Relaxed crystal structures

V3O7 (C2/c), relaxed in r2SCAN+U:
{"group": "C2/c", "cell": {"a": 22.075, "b": 3.654, "c": 18.294, "beta": 95.71}, "sites": [["V", "4e", 0, 0.1915, 0.25], ["V", "8f", 0.0315, 0.2514, 0.4445], ["V", "8f", 0.1614, 0.2544, 0.2542], ["V", "8f", 0.1702, 0.2454, 0.6241], ["V", "8f", 0.195, 0.186, 0.4404], ["O", "4e", 0, 0.7455, 0.25], ["O", "8f", 0.0026, 0.2481, 0.1405], ["O", "8f", 0.0238, 0.2501, 0.9744], ["O", "8f", 0.0891, 0.251, 0.2668], ["O", "8f", 0.1019, 0.2442, 0.5906], ["O", "8f", 0.1058, 0.2461, 0.4362], ["O", "8f", 0.1722, 0.2467, 0.7311], ["O", "8f", 0.183, 0.2536, 0.1529], ["O", "8f", 0.1929, 0.2603, 0.9396], ["O", "8f", 0.204, 0.2517, 0.3349], ["O", "8f", 0.2137, 0.2528, 0.5483]]}

V4O9 (Pnma), relaxed in r2SCAN+U:
{"group": "Pnma", "cell": {"a": 17.733, "b": 3.624, "c": 9.4}, "sites": [["V", "4c", 0.0068, 0.25, 0.2292], ["V", "4c", 0.1838, 0.25, 0.0447], ["V", "4c", 0.3335, 0.25, 0.2952], ["V", "4c", 0.4194, 0.25, 0.96], ["O", "4c", 0.051, 0.25, 0.4501], ["O", "4c", 0.1073, 0.25, 0.1423], ["O", "4c", 0.1557, 0.25, 0.8427], ["O", "4c", 0.2609, 0.25, 0.1852], ["O", "4c", 0.2978, 0.25, 0.4875], ["O", "4c", 0.3337, 0.25, 0.9147], ["O", "4c", 0.4116, 0.25, 0.1565], ["O", "4c", 0.4541, 0.25, 0.4089], ["O", "4c", 0.476, 0.25, 0.7762]]}

V4O7 (P-1), relaxed in r2SCANh:
{"group": "P-1", "cell": {"a": 5.533, "b": 6.826, "c": 6.94, "alpha": 63.33, "beta": 71.56, "gamma": 76.51}, "sites": [["V", "2i", 0.1936, 0.0966, 0.2562], ["V", "2i", 0.187, 0.1027, 0.7538], ["V", "2i", 0.275, 0.6327, 0.5925], ["V", "2i", 0.2775, 0.6252, 0.0894], ["O", "2i", 0.0302, 0.1692, 0.0149], ["O", "2i", 0.0861, 0.4013, 0.2506], ["O", "2i", 0.1652, 0.7722, 0.3021], ["O", "2i", 0.2003, 0.9442, 0.5733], ["O", "2i", 0.3571, 0.3286, 0.5931], ["O", "2i", 0.4044, 0.5246, 0.8498], ["O", "2i", 0.4515, 0.8902, 0.8712]]}

V3O5 (P2/c), relaxed in r2SCAN+U:
{"group": "P2/c", "cell": {"a": 9.862, "b": 5.083, "c": 6.96, "beta": 109.14}, "sites": [["V", "2a", 0, 0, 0], ["V", "2b", 0.5, 0.5, 0], ["V", "4g", 0.1301, 0.495, 0.4082], ["V", "4g", 0.3662, 0.0032, 0.0916], ["O", "2e", 0, 0.1853, 0.25], ["O", "2f", 0.5, 0.2951, 0.25], ["O", "4g", 0.0781, 0.3413, 0.6357], ["O", "4g", 0.1992, 0.15, 0.0345], ["O", "4g", 0.3142, 0.3404, 0.4777], ["O", "4g", 0.4181, 0.1509, 0.863]]}
